Relaxed surfaces of LiTlBa2Mg4W2P4O24 (C2)

Miller indices refer to the conventional cell with roughly a = 5.0 Å, b = 8.5 Å, c = 22.1 Å, beta = 90.5°. A slab's termination, or an adsorbate's site, needn't be the most stable one. Unless it was free, the lattice is the bulk crystal's, which may come from another functional.

A (001) slab (4 Ba, 2 Li, 8 Mg, 48 O, 8 P, 2 Tl and 4 W atoms), relaxed in r2SCAN+rVV10:
76
Lattice="4.966 0 0 0 8.5071 0 0 0 37.9077" pbc="T T F"
O 2.5 1.392 7.871
O 0.017 5.646 7.871
W 2.496 1.391 9.569
W 0.013 5.645 9.569
O 4.179 1.409 10.241
O 1.626 2.836 10.23
O 4.139 4.183 10.23
O 1.696 5.662 10.241
O 4.109 7.089 10.231
O 1.656 8.436 10.23
Mg 2.494 4.224 11.391
Mg 0.011 8.478 11.391
Mg 0.009 2.813 11.491
Mg 2.492 7.066 11.492
O 3.27 0.144 12.594
O 1.021 1.347 12.586
O 3.192 2.684 12.592
O 0.787 4.397 12.594
O 3.504 5.6 12.587
O 0.709 6.938 12.592
P 2.49 1.392 13.115
P 0.007 5.645 13.115
O 2.484 1.396 14.627
O 0.001 5.648 14.627
Ba 2.486 4.229 15.159
Ba 0.003 8.482 15.157
O 0.002 2.811 15.649
O 2.486 7.067 15.647
P 0 2.816 17.158
P 2.483 7.071 17.157
O 4.335 1.492 17.681
O 1.465 2.941 17.677
O 4.124 4.023 17.674
O 1.853 5.746 17.679
O 3.948 7.196 17.676
O 1.64 8.277 17.672
Tl 2.481 1.404 18.954
Li 2.485 4.25 18.957
Tl 0.002 5.658 18.953
Li 4.964 8.503 18.951
O 0.63 1.492 20.229
O 3.501 2.942 20.232
O 0.843 4.023 20.235
O 3.114 5.745 20.226
O 1.018 7.195 20.23
O 3.325 8.276 20.234
P 2.483 7.07 20.749
P 0 2.818 20.751
O 4.964 2.813 22.26
O 2.481 7.065 22.259
Ba 4.963 8.482 22.749
Ba 2.48 4.228 22.751
O 2.482 1.395 23.28
O 4.965 5.649 23.28
P 2.476 1.391 24.792
P 4.959 5.645 24.792
O 1.696 0.143 25.314
O 3.945 1.346 25.321
O 1.774 2.684 25.315
O 4.179 4.397 25.314
O 1.462 5.6 25.321
O 4.257 6.938 25.315
Mg 4.957 2.812 26.416
Mg 2.474 7.066 26.417
Mg 2.473 4.224 26.516
Mg 4.955 8.478 26.516
O 0.787 1.409 27.666
O 3.34 2.836 27.677
O 0.827 4.183 27.677
O 3.27 5.662 27.667
O 0.857 7.089 27.678
O 3.31 8.436 27.678
W 2.47 1.392 28.339
W 4.953 5.645 28.339
O 2.466 1.392 30.036
O 4.949 5.645 30.037

A (001) slab (8 Ba, 4 Li, 16 Mg, 96 O, 16 P, 4 Tl and 8 W atoms), relaxed in r2SCAN+rVV10 with the first 80 atoms held:
152
Lattice="4.966 0 0 0 8.5071 0 0 0 60.0154" pbc="T T F"
Li 0 0 18.954
Tl 2.483 1.407 18.954
Li 2.483 4.253 18.954
Tl 0 5.661 18.954
O 0.631 1.497 20.228
O 3.502 2.948 20.226
O 0.842 4.029 20.239
O 3.114 5.75 20.228
O 1.019 7.201 20.226
O 3.325 8.282 20.239
P 4.965 2.822 20.75
P 2.482 7.075 20.75
O 4.959 2.814 22.259
O 2.475 7.068 22.259
Ba 2.482 4.236 22.749
Ba 4.965 8.49 22.749
O 2.474 1.392 23.284
O 4.957 5.646 23.284
P 2.491 1.388 24.796
P 0.008 5.641 24.796
O 1.704 0.144 25.323
O 3.974 1.341 25.289
O 1.783 2.677 25.324
O 4.187 4.398 25.323
O 1.491 5.594 25.289
O 4.266 6.93 25.324
Mg 0.006 2.819 26.399
Mg 2.489 7.072 26.399
Mg 2.491 4.206 26.512
Mg 0.008 8.46 26.512
O 3.304 0.033 27.604
O 3.341 2.718 27.605
O 0.821 4.287 27.604
O 0.858 6.972 27.605
O 0.833 1.403 27.709
O 3.316 5.656 27.709
W 2.445 1.387 28.472
W 4.928 5.641 28.472
O 2.394 0.213 30.008
O 2.394 2.563 30.008
O 4.877 4.467 30.008
O 4.877 6.817 30.008
W 2.344 1.387 31.544
W 4.827 5.641 31.544
O 3.956 1.403 32.306
O 1.473 5.656 32.306
O 1.484 0.033 32.412
O 1.448 2.718 32.411
O 3.967 4.287 32.412
O 3.931 6.972 32.411
Mg 2.297 4.206 33.503
Mg 4.781 8.46 33.503
Mg 4.783 2.819 33.616
Mg 2.3 7.072 33.616
O 3.085 0.144 34.693
O 0.815 1.341 34.726
O 3.005 2.677 34.691
O 0.601 4.398 34.693
O 3.298 5.594 34.726
O 0.522 6.93 34.691
P 2.297 1.388 35.22
P 4.78 5.641 35.22
O 2.315 1.392 36.732
O 4.798 5.646 36.732
Ba 2.307 4.236 37.266
Ba 4.79 8.49 37.266
O 4.796 2.814 37.756
O 2.313 7.068 37.756
P 4.79 2.822 39.265
P 2.307 7.075 39.265
O 4.158 1.497 39.787
O 1.287 2.948 39.789
O 3.947 4.029 39.776
O 1.675 5.75 39.787
O 3.77 7.201 39.789
O 1.464 8.282 39.776
Li 4.789 0 41.062
Tl 2.306 1.407 41.062
Li 2.306 4.253 41.062
Tl 4.789 5.661 41.062
O 2.496 1.39 7.871
O 0.013 5.644 7.871
W 2.493 1.391 9.569
W 0.01 5.645 9.569
O 4.176 1.408 10.239
O 1.623 2.835 10.23
O 4.136 4.183 10.231
O 1.693 5.662 10.24
O 4.105 7.089 10.23
O 1.653 8.436 10.231
Mg 2.49 4.225 11.39
Mg 0.007 8.478 11.391
Mg 0.006 2.811 11.491
Mg 2.489 7.065 11.491
O 3.266 0.143 12.592
O 1.017 1.346 12.587
O 3.188 2.684 12.59
O 0.783 4.397 12.592
O 3.5 5.6 12.587
O 0.705 6.937 12.59
P 2.487 1.391 13.114
P 0.004 5.644 13.114
O 2.483 1.395 14.626
O 0 5.648 14.626
Ba 2.485 4.233 15.157
Ba 0.002 8.487 15.158
O 0.004 2.813 15.648
O 2.487 7.067 15.648
P 0 2.82 17.157
P 2.483 7.073 17.158
O 4.335 1.495 17.68
O 1.464 2.945 17.678
O 4.124 4.026 17.671
O 1.852 5.748 17.68
O 3.947 7.198 17.678
O 1.641 8.28 17.671
O 0.454 1.495 42.335
O 3.325 2.944 42.337
O 0.665 4.026 42.345
O 2.937 5.748 42.335
O 0.842 7.199 42.337
O 3.148 8.28 42.345
P 4.789 2.82 42.858
P 2.306 7.073 42.858
O 4.785 2.813 44.367
O 2.302 7.067 44.368
Ba 2.304 4.234 44.857
Ba 4.787 8.486 44.859
O 2.306 1.394 45.389
O 4.789 5.649 45.389
P 2.302 1.391 46.901
P 4.785 5.645 46.901
O 1.523 0.143 47.423
O 3.772 1.346 47.428
O 1.601 2.684 47.425
O 4.006 4.397 47.423
O 1.289 5.6 47.428
O 4.084 6.937 47.426
Mg 4.783 2.811 48.524
Mg 2.3 7.065 48.525
Mg 2.299 4.225 48.625
Mg 4.782 8.478 48.625
O 0.612 1.408 49.776
O 3.166 2.836 49.785
O 0.653 4.183 49.784
O 3.095 5.662 49.776
O 0.683 7.089 49.785
O 3.136 8.436 49.784
W 2.296 1.391 50.446
W 4.779 5.644 50.446
O 2.293 1.391 52.144
O 4.776 5.644 52.144
